Relaxed structures: AlAs0.875Sb0.125/AlAs0.9375Sb0.0625 on GaAs(001)

Each layer is strained to the substrate's lattice, and an alloy is one quasirandom cell.

A superlattice of the two layers (Al48As44Sb4), relaxed in r2SCAN:
96
Lattice="7.9917 0 0 0 7.9917 0 0 0 34.6275" pbc="T T T"
Al 0.101 4.011 0.683
Al 3.895 3.999 0.655
Al 0.007 7.978 0.779
Al 3.99 7.985 0.753
As 2.008 4.004 2.202
Sb 5.984 4.006 2.19
As 2.008 7.982 2.203
As 5.985 7.981 2.197
Al 2.011 1.993 3.623
Al 2.004 5.997 3.65
Al 5.982 1.904 3.707
Al 5.988 6.088 3.736
As 0.021 1.983 5.06
As 3.977 1.983 5.111
As 0.021 6.007 5.112
As 3.975 6.008 5.128
Al 0.015 0.026 6.515
Al 0.002 3.968 6.497
Al 3.996 3.991 6.538
Al 3.982 0.004 6.557
As 6.015 3.97 7.95
As 1.978 0.025 7.951
As 6.014 0.024 7.95
As 1.98 3.97 7.951
Al 1.907 6.007 9.319
Al 6.094 5.992 9.338
Al 1.992 1.982 9.412
Al 6.001 1.997 9.429
As 0.014 1.98 10.857
As 3.982 1.968 10.851
As 0.018 6.017 10.855
Sb 3.988 6.008 10.863
Al 0.09 3.996 12.245
Al 0.005 0.008 12.333
Al 3.889 3.884 12.343
Al 3.996 0.096 12.429
As 1.974 0.021 13.813
As 6.021 0.026 13.817
As 1.962 3.977 13.822
Sb 6.014 3.982 13.821
Al 1.994 6.002 15.232
Al 1.968 1.992 15.273
Al 5.993 6.098 15.325
Al 6.021 1.905 15.369
As 3.97 1.98 16.713
As 0.023 6.015 16.713
As 3.969 6.016 16.7
As 0.026 1.978 16.769
Al 0.001 4.011 18.141
Al 3.993 4.003 18.114
Al 0.026 7.978 18.181
Al 3.968 7.988 18.153
As 2.007 4.007 19.56
As 5.984 4.006 19.551
As 2.007 7.983 19.609
As 5.983 7.983 19.559
Al 2.01 2.01 20.988
Al 5.98 2 20.97
Al 2.004 5.983 21.017
Al 5.987 5.993 20.997
As 3.999 2.002 22.425
As 7.986 2.002 22.373
As 4 5.99 22.442
As 7.987 5.991 22.426
Al 7.99 0.028 23.817
Al 7.989 3.97 23.821
Al 3.996 0.004 23.858
Al 3.998 3.992 23.863
As 1.977 0.026 25.263
As 6.014 0.026 25.264
As 1.977 3.971 25.264
As 6.014 3.97 25.264
Al 1.9 5.993 26.643
Al 6.092 5.992 26.639
Al 1.991 1.999 26.737
Al 6 2.001 26.733
As 3.999 2.004 28.166
As 7.988 2.002 28.17
Sb 3.999 5.989 28.169
As 7.988 5.989 28.17
Al 7.98 0.005 29.593
Al 7.991 3.99 29.613
Al 4.008 0.1 29.686
Al 3.996 3.897 29.706
As 1.973 0.02 31.034
As 6.019 0.02 31.084
As 1.972 3.976 31.085
As 6.019 3.975 31.092
Al 1.97 1.97 32.499
Al 6.022 1.996 32.538
Al 1.996 6.021 32.457
Al 5.996 5.995 32.497
As 3.976 1.97 33.91
As 0.021 6.02 33.911
As 3.976 6.019 33.898
As 0.02 1.973 33.966
